Relaxed structures from a DFT study of interstitial F in a stack of monoclinic HfO2(010) between TiN(001) electrodes

They can include metastable forms and reference structures, such as a clean host or a free molecule. Learned potentials proposed many of the starting structures, and made any amorphous part.

A periodic cell (FHf56N60O112Ti60), relaxed in r2SCAN:
289
Lattice="10.59 0 0 3.6134 10.0883 0 0.1023 0.1834 29.9502" pbc="T T T"
N 9.425 0.204 0.037
Ti 7.393 0.603 0.021
N 5.315 1.037 0.021
Ti 9.71 2.324 0.048
Ti 5.718 3.13 0.019
Ti 1.49 4.077 0.049
N 12.426 6.116 -0.001
Ti 6.287 7.363 -0.001
N 10.718 8.623 0.041
N 6.583 9.439 -0.001
Ti 4.481 9.802 0.047
Ti 12.703 8.211 0.138
N 5.653 3.149 2.011
Ti 3.585 3.592 2.036
Ti 9.442 0.233 2.13
N 7.391 0.63 2.102
Ti 5.326 1.014 2.103
N 3.277 1.466 2.061
Ti 1.225 1.883 2.078
N 9.764 2.324 2.094
Ti 7.73 2.743 2.072
N 1.53 3.996 2.092
Ti 10.068 4.443 2.098
N 8.018 4.846 2.071
Ti 5.962 5.268 2.076
N 3.899 5.686 2.058
Ti 12.42 6.09 2.117
N 10.377 6.523 2.109
Ti 8.327 6.939 2.088
N 6.275 7.355 2.067
Ti 4.224 7.772 2.056
N 12.743 8.203 2.105
Ti 10.669 8.607 2.146
N 8.633 9.028 2.103
Ti 6.585 9.452 2.107
N 4.522 9.876 2.096
Ti 5.648 3.154 3.964
N 9.45 0.217 4.215
Ti 7.387 0.637 4.224
N 5.335 1.025 4.197
Ti 3.307 1.488 4.206
N 1.242 1.897 4.191
Ti 9.776 2.324 4.181
N 7.714 2.728 4.192
N 3.609 3.57 4.238
Ti 1.547 4.005 4.185
N 10.072 4.42 4.235
Ti 7.999 4.809 4.225
N 5.95 5.246 4.202
Ti 3.888 5.68 4.167
N 12.42 6.099 4.227
Ti 10.362 6.511 4.246
N 8.316 6.921 4.231
Ti 6.252 7.365 4.17
N 4.213 7.79 4.184
Ti 12.752 8.194 4.226
N 10.685 8.614 4.247
Ti 8.63 9.011 4.215
N 6.578 9.458 4.224
Ti 4.534 9.884 4.186
F 5.863 2.757 5.94
Ti 5.922 5.398 6.235
N 3.817 5.803 6.231
Ti 9.462 0.208 6.313
N 7.396 0.625 6.336
Ti 5.313 0.844 6.329
N 3.313 1.514 6.338
Ti 1.201 1.893 6.293
N 9.797 2.311 6.308
Ti 7.87 2.695 6.329
N 6.256 7.368 6.346
Ti 4.21 7.791 6.328
N 12.747 8.207 6.33
N 8.624 8.979 6.336
N 4.534 9.879 6.315
Ti 3.532 3.631 6.362
N 1.537 4.007 6.368
Ti 10.056 4.431 6.392
N 7.932 4.813 6.371
Ti 12.418 6.115 6.36
N 10.376 6.512 6.357
Ti 8.337 6.957 6.409
Ti 10.683 8.608 6.383
Ti 6.57 9.431 6.356
N 5.046 4.17 7.406
Ti 7.389 0.764 8.391
N 5.329 1.101 8.432
Ti 3.257 1.479 8.445
N 1.221 1.884 8.368
Ti 9.807 2.241 8.387
N 7.617 2.767 8.433
Ti 4.012 5.535 8.429
Ti 10.399 6.498 8.397
N 4.212 7.753 8.413
Ti 12.829 8.248 8.382
Ti 8.605 9.112 8.391
Ti 4.518 9.897 8.397
N 9.471 0.217 8.459
Ti 1.566 3.968 8.461
Ti 7.891 4.733 8.46
N 12.445 6.126 8.546
Ti 6.181 7.301 8.473
N 10.043 4.407 8.596
N 8.348 6.932 8.566
N 10.673 8.653 8.55
N 6.566 9.423 8.56
Ti 5.566 3.118 8.949
N 3.405 3.442 8.908
N 6.039 5.339 9.159
O 7.726 0.643 10.518
O 3.237 1.288 10.482
O 9.921 2.219 10.459
O 3.769 5.548 10.543
O 4.508 9.881 10.468
O 12.042 4.299 10.643
O 6.428 7.403 10.63
O 12.662 8.358 10.565
O 8.116 4.903 10.651
O 10.459 6.631 10.681
Hf 8.356 6.885 10.731
O 8.601 8.989 10.704
Hf 10.647 8.958 10.712
Hf 10.006 4.104 10.824
Hf 6.414 9.489 10.832
O 5.279 3.287 10.861
Hf 12.602 6.328 10.917
Hf 9.699 0.327 11.187
Hf 3.181 3.083 11.297
Hf 5.649 5.309 11.29
O 1.599 2.607 12.605
O 5.032 6.747 12.57
O 9.706 4.205 12.844
O 10.984 9.033 12.789
O 9.29 1.418 12.934
O 4.161 1.711 12.913
O 4.009 4.254 12.871
O 6.706 4.406 12.938
O 12.495 6.217 12.906
O 8.527 6.838 12.876
O 3.318 9.158 12.877
O 6.274 9.343 12.874
Hf 5.404 3.052 13.84
Hf 4.773 8.117 13.824
Hf 10.751 2.726 13.858
Hf 9.916 7.838 14.001
Hf 8.238 5.033 14.152
Hf 3.754 0.302 14.279
Hf 2.901 5.241 14.312
Hf 12.677 10 14.304
O 5.561 1.224 14.906
O 10.755 1.042 14.992
O 9.975 6.136 14.951
O 4.5 6.301 15.041
O 1.513 3.832 15.201
O 8.601 8.857 15.161
O 6.833 3.767 15.35
O 9.441 3.725 15.399
O 4.218 3.755 15.411
O 11.245 8.763 15.39
O 5.987 8.893 15.39
O 3.312 8.739 15.477
O 7.298 6.268 15.601
O 8.172 1.157 15.734
O 2.812 1.273 15.694
O 12.567 6.223 15.847
Hf 6.453 0.171 16.396
Hf 10.883 5.123 16.441
Hf 5.598 5.204 16.381
Hf 4.726 10.182 16.492
Hf 8.166 2.898 16.849
Hf 7.315 7.932 16.816
Hf 2.881 2.942 16.876
Hf 12.613 7.923 16.931
O 6.438 1.847 17.532
O 1.147 1.875 17.518
O 5.636 6.908 17.529
O 10.859 6.871 17.555
O 8.746 9.314 17.787
O 4.311 4.317 17.896
O 9.596 4.278 17.91
O 1.663 4.296 17.961
O 6.95 4.306 17.965
O 3.463 9.338 17.953
O 6.12 9.345 17.981
O 11.387 9.339 18.006
O 3.797 1.862 18.32
O 8.234 6.884 18.323
O 9.07 1.841 18.358
O 2.954 6.891 18.396
Hf 5.541 2.928 19.01
Hf 10.809 2.9 19.021
Hf 4.696 7.936 19.038
Hf 9.953 7.945 19.001
Hf 3.784 0.122 19.427
Hf 8.236 5.138 19.444
Hf 2.96 5.149 19.463
Hf 12.672 10.204 19.46
O 5.528 1.175 20.106
O 10.806 1.169 20.096
O 4.694 6.196 20.111
O 9.963 6.216 20.122
O 1.531 3.768 20.461
O 6.831 3.751 20.479
O 5.958 8.824 20.472
O 8.602 8.828 20.536
O 11.244 8.804 20.506
O 4.186 3.763 20.577
O 9.462 3.75 20.565
O 3.316 8.814 20.572
O 2.88 1.162 20.904
O 7.302 6.212 20.894
O 8.164 1.157 20.975
O 12.646 6.21 20.952
Hf 6.423 0.134 21.61
Hf 1.12 0.159 21.588
Hf 5.619 5.147 21.607
Hf 10.897 5.154 21.574
Hf 2.903 2.858 22.045
Hf 7.313 7.927 21.994
Hf 12.627 7.95 22.027
Hf 8.229 2.864 22.108
O 1.162 1.877 22.68
O 10.934 6.84 22.748
O 5.582 6.893 22.706
O 6.464 1.805 22.822
O 9.614 4.354 23.034
O 1.754 4.269 23.094
O 4.324 4.29 23.108
O 6.948 4.256 23.101
O 8.73 9.35 23.084
O 11.407 9.316 23.122
O 3.449 9.41 23.058
O 6.124 9.351 23.073
O 8.252 6.867 23.429
O 9.278 1.837 23.539
O 3.742 1.836 23.598
O 2.954 6.972 23.587
Hf 10.889 3.051 24.202
Hf 9.943 7.909 24.162
Hf 4.711 8.113 24.16
Hf 5.47 2.903 24.267
Hf 3.006 5.219 24.54
Hf 8.179 5.154 24.588
Hf 7.343 10.078 24.628
Hf 12.621 10.108 24.647
O 5.197 1.251 25.524
O 11.868 4.794 25.46
O 4.74 6.554 25.521
O 0.916 1.828 25.62
O 9.376 3.773 25.623
O 6.803 3.921 25.596
O 9.627 6.347 25.571
O 8.558 8.716 25.587
O 11.154 8.878 25.568
O 5.867 9.062 25.612
O 7.962 1.354 25.742
O 4.136 3.953 25.706
O 3.298 8.861 25.69
Hf 10.001 10.144 26.613
Hf 6.039 5.42 26.916
Hf 10.533 4.848 27.039
Hf 7.92 2.848 27.204
Hf 8.501 7.256 27.221
Hf 4.562 8.108 27.215
Hf 1.167 1.804 27.605
Hf 3.722 3.72 27.748
O 8.139 5.048 27.724
O 6.441 7.351 27.741
O 3.193 1.789 27.782
O 4.118 5.897 27.829
O 9.888 2.773 27.866
O 5.839 3.483 27.858
O 1.649 4.01 27.871
O 10.394 6.636 27.916
O 4.508 9.971 27.922
O 7.361 1.049 28.038
O 8.913 9.138 27.972
N 4.286 7.967 29.72
Ti 3.407 1.528 29.946
N 1.301 2.035 29.875
N 7.823 2.944 29.857
N 3.694 3.756 29.863
N 10.178 4.622 29.923
Ti 8.134 5.049 29.941
N 6.071 5.452 29.923
Ti 3.996 5.954 29.927
Ti 10.507 6.723 29.928
N 8.425 7.123 29.852
Ti 8.758 9.244 29.939

A periodic cell (FHf56N60O112Ti60), relaxed in r2SCAN:
289
Lattice="10.59 0 0 3.6134 10.0883 0 0.1023 0.1834 29.9502" pbc="T T T"
Ti 7.389 0.627 0.016
N 5.317 1.048 0.024
Ti 3.288 1.357 0.007
Ti 5.712 3.163 0.014
Ti 12.056 4.102 0.025
Ti 8.033 4.875 0.003
Ti 6.278 7.388 0
N 10.712 8.645 0.042
N 9.417 0.226 0.055
Ti 9.702 2.339 0.058
Ti 12.702 8.235 0.148
Ti 4.483 9.817 0.054
N 5.642 3.184 2.028
Ti 3.552 3.641 2.005
Ti 5.946 5.311 2.045
N 3.892 5.725 2.045
Ti 9.44 0.254 2.143
N 7.395 0.649 2.104
Ti 5.327 1.025 2.093
N 3.273 1.481 2.054
Ti 1.222 1.905 2.076
N 9.75 2.35 2.104
Ti 7.699 2.765 2.084
N 1.504 4.022 2.072
Ti 10.059 4.465 2.085
N 8.004 4.864 2.08
Ti 12.421 6.109 2.113
N 10.371 6.54 2.11
Ti 8.319 6.94 2.087
N 6.271 7.372 2.084
Ti 4.222 7.799 2.064
N 12.742 8.225 2.119
Ti 10.665 8.626 2.147
N 8.627 9.025 2.093
Ti 6.591 9.455 2.097
N 4.515 9.897 2.105
Ti 5.695 3.296 3.974
N 3.475 3.798 4.002
N 5.423 0.848 4.083
Ti 3.239 1.429 4.091
N 9.431 0.238 4.233
N 1.23 1.917 4.203
Ti 9.74 2.344 4.213
N 7.666 2.76 4.233
Ti 1.517 4.028 4.196
N 10.06 4.438 4.242
Ti 8.015 4.862 4.237
N 5.946 5.272 4.221
Ti 3.894 5.721 4.233
N 12.423 6.13 4.241
N 8.32 6.943 4.243
Ti 6.262 7.353 4.234
N 4.211 7.799 4.208
Ti 12.752 8.229 4.238
Ti 8.637 9 4.248
N 6.577 9.481 4.234
Ti 4.506 9.886 4.218
Ti 7.39 0.653 4.259
Ti 10.357 6.521 4.269
N 10.691 8.625 4.261
F 4.541 2.417 5.24
Ti 9.437 0.256 6.337
Ti 1.244 1.938 6.316
N 9.748 2.336 6.341
N 1.548 4.008 6.346
Ti 4.217 7.757 6.341
N 12.747 8.223 6.346
N 4.511 9.888 6.332
N 7.379 0.671 6.37
Ti 5.352 1.03 6.444
Ti 7.654 2.776 6.393
Ti 10.079 4.421 6.421
N 8.008 4.853 6.377
Ti 5.946 5.271 6.419
N 3.903 5.677 6.353
Ti 12.446 6.09 6.375
N 10.382 6.533 6.368
Ti 8.322 6.956 6.42
N 6.263 7.36 6.352
Ti 10.665 8.655 6.399
N 8.629 9.068 6.361
Ti 6.578 9.444 6.392
N 3.165 1.383 6.523
Ti 3.567 3.637 6.493
N 5.746 3.287 6.758
Ti 7.427 0.757 8.442
N 1.213 1.913 8.395
Ti 9.791 2.28 8.405
Ti 1.521 3.976 8.434
Ti 7.972 4.783 8.447
Ti 3.906 5.704 8.443
Ti 10.428 6.526 8.395
Ti 6.2 7.339 8.413
N 4.203 7.795 8.431
Ti 12.825 8.269 8.389
Ti 8.606 9.115 8.41
Ti 4.502 9.895 8.389
N 9.467 0.23 8.493
N 5.344 1.056 8.486
Ti 3.233 1.498 8.479
N 7.72 2.755 8.513
N 3.543 3.572 8.527
N 10.06 4.434 8.607
N 5.949 5.277 8.648
N 12.436 6.158 8.575
N 8.359 6.947 8.571
N 10.681 8.662 8.57
N 6.566 9.441 8.573
Ti 5.648 3.119 8.711
O 3.189 1.316 10.503
O 9.939 2.242 10.502
O 3.836 5.626 10.533
O 6.391 7.318 10.533
O 4.508 9.871 10.479
O 7.722 0.634 10.566
O 12.097 4.243 10.63
O 7.993 4.917 10.627
O 12.652 8.343 10.582
O 5.237 3.339 10.713
O 10.446 6.576 10.707
Hf 8.347 6.896 10.726
Hf 10.65 8.947 10.726
O 8.585 8.98 10.738
Hf 10.005 4.143 10.793
Hf 6.411 9.474 10.794
Hf 12.618 6.305 10.897
Hf 9.704 0.328 11.182
Hf 5.713 5.251 11.272
Hf 3.216 3.066 11.391
O 5.245 6.676 12.618
O 1.676 2.685 12.728
O 9.704 4.203 12.823
O 10.994 9.008 12.805
O 9.322 1.393 12.939
O 4.183 1.722 12.906
O 4.105 4.281 12.862
O 6.749 4.313 12.913
O 12.555 6.173 12.889
O 8.524 6.824 12.875
O 3.34 9.113 12.876
O 6.29 9.336 12.852
Hf 4.806 8.066 13.81
Hf 10.728 2.725 13.873
Hf 5.439 3.033 13.874
Hf 9.907 7.829 14.006
Hf 8.238 5.027 14.14
Hf 3.751 0.288 14.268
Hf 2.889 5.183 14.322
Hf 12.697 9.966 14.303
O 5.569 1.194 14.893
O 9.979 6.122 14.944
O 10.755 1.036 15
O 4.482 6.271 15.033
O 1.499 3.812 15.246
O 8.593 8.847 15.162
O 4.212 3.726 15.409
O 9.434 3.716 15.386
O 6.831 3.766 15.357
O 11.248 8.745 15.392
O 5.987 8.876 15.369
O 3.323 8.722 15.481
O 7.291 6.259 15.592
O 8.176 1.144 15.724
O 2.819 1.252 15.693
O 12.567 6.21 15.831
Hf 6.462 0.155 16.397
Hf 10.881 5.117 16.448
Hf 5.591 5.199 16.385
Hf 4.728 10.165 16.487
Hf 8.167 2.883 16.849
Hf 7.318 7.921 16.814
Hf 2.873 2.924 16.883
Hf 12.619 7.909 16.928
O 6.438 1.838 17.524
O 1.15 1.854 17.525
O 5.633 6.901 17.522
O 10.866 6.862 17.556
O 8.751 9.302 17.785
O 4.307 4.306 17.892
O 9.592 4.264 17.902
O 1.659 4.285 17.969
O 6.948 4.295 17.963
O 3.465 9.327 17.953
O 6.126 9.332 17.972
O 11.392 9.329 18.002
O 3.8 1.85 18.32
O 8.237 6.872 18.312
O 9.07 1.83 18.354
O 2.958 6.878 18.39
Hf 5.541 2.92 19.009
Hf 10.809 2.891 19.023
Hf 4.696 7.929 19.039
Hf 9.955 7.938 19.001
Hf 8.234 5.129 19.443
Hf 7.398 10.201 19.427
Hf 2.959 5.14 19.465
Hf 12.673 10.195 19.461
O 5.531 1.166 20.1
O 10.804 1.161 20.097
O 4.694 6.188 20.107
O 9.962 6.208 20.117
O 6.83 3.745 20.476
O 1.529 3.76 20.463
O 5.958 8.82 20.466
O 8.604 8.819 20.531
O 11.245 8.799 20.502
O 9.462 3.743 20.559
O 4.187 3.755 20.572
O 3.318 8.805 20.568
O 2.883 1.156 20.902
O 7.302 6.208 20.888
O 12.645 6.205 20.948
O 8.165 1.153 20.971
Hf 6.425 0.132 21.61
Hf 1.121 0.156 21.59
Hf 5.619 5.143 21.605
Hf 10.896 5.15 21.574
Hf 2.902 2.854 22.044
Hf 7.313 7.923 21.991
Hf 12.627 7.947 22.027
Hf 8.228 2.861 22.107
O 1.162 1.873 22.68
O 10.933 6.838 22.744
O 5.582 6.891 22.699
O 6.462 1.804 22.817
O 9.611 4.353 23.027
O 1.752 4.267 23.089
O 4.321 4.289 23.1
O 6.946 4.255 23.097
O 6.126 9.347 23.069
O 8.731 9.349 23.079
O 11.408 9.315 23.118
O 3.448 9.409 23.053
O 8.254 6.866 23.423
O 9.276 1.836 23.534
O 3.741 1.835 23.597
O 2.954 6.971 23.583
Hf 10.885 3.054 24.203
Hf 9.943 7.911 24.159
Hf 4.711 8.111 24.158
Hf 5.468 2.907 24.266
Hf 3.001 5.218 24.537
Hf 8.174 5.158 24.587
Hf 7.341 10.079 24.627
Hf 12.623 10.113 24.646
O 5.198 1.253 25.52
O 11.859 4.795 25.45
O 4.742 6.555 25.513
O 0.893 1.824 25.619
O 9.37 3.778 25.618
O 6.797 3.927 25.592
O 9.624 6.351 25.566
O 8.557 8.719 25.58
O 11.154 8.882 25.563
O 5.863 9.069 25.609
O 7.962 1.359 25.738
O 4.134 3.955 25.695
O 3.297 8.862 25.683
Hf 10.004 10.15 26.609
Hf 6.036 5.431 26.915
Hf 10.522 4.858 27.037
Hf 7.915 2.859 27.202
Hf 8.494 7.263 27.216
Hf 4.558 8.12 27.212
Hf 1.156 1.812 27.607
Hf 3.714 3.72 27.741
O 8.134 5.059 27.716
O 6.436 7.364 27.736
O 3.182 1.796 27.767
O 4.11 5.916 27.816
O 9.879 2.789 27.867
O 5.835 3.491 27.854
O 1.641 4.022 27.856
O 10.385 6.65 27.912
O 4.488 9.98 27.924
O 7.361 1.059 28.033
O 8.905 9.149 27.962
N 4.28 7.986 29.729
N 3.687 3.786 29.842
N 1.287 2.057 29.868
N 7.814 2.959 29.861
N 10.166 4.642 29.913
N 6.058 5.473 29.912
Ti 3.982 5.989 29.894
N 12.52 6.323 29.942
Ti 10.498 6.742 29.928
N 8.421 7.146 29.855
Ti 8.755 9.251 29.924
N 6.682 9.635 29.94

A periodic cell (FHf56N60O112Ti60), relaxed in r2SCAN:
289
Lattice="10.59 0 0 3.6134 10.0883 0 0.1023 0.1834 29.9502" pbc="T T T"
N 9.416 0.234 0.042
Ti 7.373 0.646 0.028
N 5.31 1.081 0.04
Ti 3.292 1.387 0.011
Ti 9.706 2.317 0.023
Ti 5.703 3.165 0.033
Ti 1.489 4.103 0.018
N 10.71 8.664 0.025
Ti 4.476 9.826 0.046
Ti 12.701 8.237 0.14
Ti 3.596 3.606 2.04
Ti 10.085 4.438 2.035
N 8.007 4.878 2.025
Ti 8.294 7.009 2.027
Ti 9.435 0.246 2.133
N 7.378 0.673 2.117
Ti 5.311 1.095 2.126
N 3.27 1.5 2.072
Ti 1.216 1.906 2.064
N 9.749 2.333 2.066
Ti 7.699 2.773 2.075
N 5.644 3.19 2.085
N 1.544 4.012 2.064
Ti 5.949 5.303 2.068
N 3.898 5.707 2.074
Ti 12.43 6.109 2.108
N 10.376 6.561 2.057
N 6.25 7.392 2.05
Ti 4.215 7.801 2.061
N 12.734 8.23 2.109
Ti 10.655 8.669 2.126
N 8.62 9.097 2.079
Ti 6.578 9.487 2.095
N 4.511 9.9 2.098
N 10.157 4.275 4.038
Ti 7.978 4.828 4.014
N 8.218 7.147 4.02
Ti 10.398 6.619 4.062
N 9.435 0.244 4.23
Ti 7.382 0.671 4.242
N 5.323 1.095 4.232
Ti 3.277 1.525 4.191
N 1.221 1.913 4.189
Ti 9.751 2.331 4.186
N 7.698 2.788 4.229
Ti 5.633 3.201 4.181
N 3.582 3.607 4.206
Ti 1.535 4.03 4.189
N 5.977 5.288 4.227
Ti 3.901 5.7 4.22
N 12.405 6.129 4.242
Ti 6.255 7.381 4.216
N 4.208 7.802 4.205
Ti 12.741 8.233 4.234
Ti 8.627 9.088 4.235
N 6.565 9.5 4.226
Ti 4.503 9.892 4.198
N 10.674 8.648 4.259
F 9.173 5.711 5.315
Ti 9.449 0.287 6.335
Ti 5.325 1.085 6.339
N 3.264 1.504 6.324
Ti 1.209 1.964 6.292
N 9.74 2.356 6.329
Ti 3.558 3.604 6.349
N 1.517 4.034 6.331
N 3.895 5.698 6.349
N 6.277 7.365 6.337
Ti 4.239 7.781 6.331
N 4.523 9.908 6.32
N 7.384 0.684 6.373
Ti 7.665 2.763 6.373
N 5.612 3.181 6.391
Ti 5.932 5.274 6.375
Ti 12.444 6.112 6.379
N 12.76 8.249 6.354
Ti 10.667 8.7 6.423
N 8.63 9.079 6.353
Ti 6.589 9.46 6.359
Ti 10.088 4.362 6.531
N 10.525 6.688 6.629
Ti 8.296 7.041 6.556
N 7.852 4.753 6.662
Ti 7.396 0.769 8.449
Ti 3.241 1.517 8.397
N 1.228 1.92 8.379
Ti 9.81 2.269 8.423
Ti 1.562 3.984 8.418
Ti 3.901 5.691 8.435
Ti 6.183 7.368 8.417
N 4.21 7.813 8.418
Ti 12.844 8.297 8.395
Ti 8.621 9.195 8.409
Ti 4.513 9.929 8.378
N 9.473 0.245 8.491
N 5.316 1.101 8.477
N 7.657 2.745 8.515
N 3.546 3.577 8.483
Ti 10.455 6.561 8.501
Ti 5.533 3.116 8.641
N 10.04 4.445 8.646
Ti 7.874 4.692 8.554
N 5.918 5.257 8.642
N 12.45 6.167 8.605
N 8.352 6.966 8.606
N 10.68 8.695 8.604
N 6.568 9.466 8.55
O 3.192 1.338 10.451
O 9.951 2.249 10.515
O 3.854 5.649 10.525
O 6.376 7.341 10.532
O 4.512 9.891 10.468
O 7.729 0.652 10.573
O 12.12 4.251 10.643
O 12.659 8.361 10.594
O 5.217 3.331 10.658
O 7.987 4.942 10.679
Hf 10.036 4.151 10.81
O 10.453 6.608 10.765
Hf 8.329 6.927 10.753
O 8.584 9.01 10.758
Hf 10.651 8.969 10.756
Hf 6.417 9.505 10.78
Hf 12.644 6.323 10.913
Hf 9.714 0.334 11.189
Hf 5.719 5.223 11.274
Hf 3.213 3.046 11.399
O 5.281 6.651 12.632
O 1.67 2.661 12.729
O 9.712 4.205 12.838
O 11.008 9.02 12.83
O 6.287 9.335 12.841
O 9.323 1.388 12.947
O 4.185 1.705 12.898
O 4.117 4.267 12.854
O 6.753 4.269 12.914
O 12.582 6.184 12.903
O 8.514 6.829 12.898
O 3.352 9.111 12.876
Hf 4.815 8.052 13.803
Hf 10.725 2.715 13.881
Hf 5.439 3.015 13.884
Hf 9.913 7.82 14.016
Hf 8.234 5.018 14.142
Hf 3.75 0.27 14.267
Hf 2.898 5.174 14.331
Hf 12.697 9.954 14.305
O 5.566 1.179 14.893
O 9.982 6.113 14.949
O 10.752 1.029 15.01
O 4.486 6.261 15.037
O 1.5 3.802 15.247
O 8.596 8.836 15.169
O 4.21 3.716 15.411
O 9.431 3.709 15.39
O 6.828 3.757 15.363
O 11.251 8.733 15.404
O 5.99 8.864 15.362
O 3.326 8.71 15.48
O 7.293 6.246 15.599
O 8.173 1.135 15.723
O 2.819 1.241 15.69
O 12.572 6.198 15.836
Hf 6.463 0.145 16.402
Hf 5.592 5.189 16.392
Hf 10.883 5.108 16.453
Hf 4.729 10.153 16.487
Hf 7.32 7.911 16.818
Hf 2.872 2.91 16.886
Hf 8.167 2.873 16.853
Hf 12.622 7.899 16.931
O 1.151 1.842 17.527
O 6.438 1.829 17.526
O 5.634 6.893 17.525
O 10.869 6.852 17.56
O 8.752 9.293 17.789
O 4.308 4.295 17.894
O 9.593 4.255 17.906
O 1.66 4.274 17.971
O 6.949 4.285 17.968
O 3.466 9.318 17.954
O 6.128 9.322 17.971
O 11.393 9.32 18.005
O 3.801 1.839 18.321
O 8.239 6.862 18.314
O 9.071 1.82 18.355
O 2.96 6.868 18.393
Hf 5.541 2.912 19.013
Hf 10.81 2.882 19.025
Hf 4.696 7.921 19.042
Hf 9.957 7.93 19.004
Hf 8.235 5.12 19.447
Hf 7.398 10.192 19.43
Hf 2.959 5.131 19.468
Hf 12.673 10.187 19.465
O 5.531 1.158 20.102
O 10.804 1.153 20.097
O 4.694 6.18 20.109
O 9.961 6.2 20.12
O 6.83 3.738 20.479
O 1.529 3.754 20.464
O 5.959 8.814 20.466
O 8.605 8.811 20.533
O 11.246 8.792 20.504
O 4.188 3.747 20.574
O 9.462 3.735 20.56
O 3.319 8.797 20.57
O 2.883 1.151 20.903
O 7.302 6.201 20.889
O 8.165 1.147 20.973
O 12.646 6.198 20.95
Hf 1.122 0.15 21.592
Hf 5.619 5.137 21.609
Hf 10.896 5.144 21.576
Hf 10.039 10.213 21.613
Hf 2.901 2.848 22.046
Hf 7.314 7.917 21.994
Hf 12.627 7.939 22.029
Hf 8.227 2.854 22.11
O 1.16 1.87 22.678
O 10.932 6.833 22.745
O 5.581 6.885 22.702
O 6.462 1.799 22.819
O 9.608 4.349 23.027
O 6.945 4.249 23.101
O 1.75 4.262 23.093
O 4.319 4.286 23.104
O 6.127 9.342 23.068
O 8.73 9.342 23.08
O 11.408 9.31 23.118
O 3.449 9.403 23.055
O 8.253 6.859 23.425
O 9.276 1.833 23.537
O 3.74 1.832 23.597
O 2.952 6.966 23.587
Hf 10.884 3.054 24.206
Hf 9.942 7.903 24.164
Hf 4.711 8.109 24.162
Hf 5.467 2.904 24.265
Hf 2.997 5.215 24.543
Hf 8.176 5.154 24.593
Hf 7.341 10.075 24.628
Hf 12.623 10.107 24.645
O 5.199 1.253 25.517
O 11.855 4.795 25.455
O 4.732 6.552 25.518
O 0.91 1.819 25.61
O 9.374 3.776 25.621
O 6.796 3.92 25.596
O 9.618 6.349 25.571
O 8.559 8.718 25.582
O 11.156 8.877 25.561
O 5.862 9.068 25.606
O 7.969 1.353 25.744
O 4.134 3.954 25.704
O 3.295 8.86 25.685
Hf 10.008 10.153 26.602
Hf 6.032 5.433 26.91
Hf 10.519 4.859 27.051
Hf 7.913 2.857 27.206
Hf 8.493 7.273 27.233
Hf 4.541 8.113 27.222
Hf 1.172 1.811 27.593
Hf 3.725 3.728 27.75
O 8.137 5.06 27.71
O 6.425 7.366 27.729
O 3.195 1.802 27.772
O 4.112 5.914 27.828
O 9.882 2.77 27.856
O 5.837 3.503 27.868
O 1.649 4.02 27.853
O 10.397 6.665 27.899
O 4.497 9.982 27.918
O 7.34 1.067 28.037
O 8.895 9.174 27.957
N 4.282 7.989 29.723
N 8.411 7.169 29.799
N 1.29 2.057 29.86
N 7.814 2.966 29.852
N 3.691 3.784 29.866
N 10.182 4.636 29.87
Ti 8.126 5.063 29.933
N 6.059 5.481 29.925
Ti 3.99 5.971 29.926
N 12.527 6.325 29.938
Ti 10.511 6.771 29.912
Ti 6.369 7.591 29.917
Ti 8.745 9.297 29.91
N 6.676 9.656 29.937
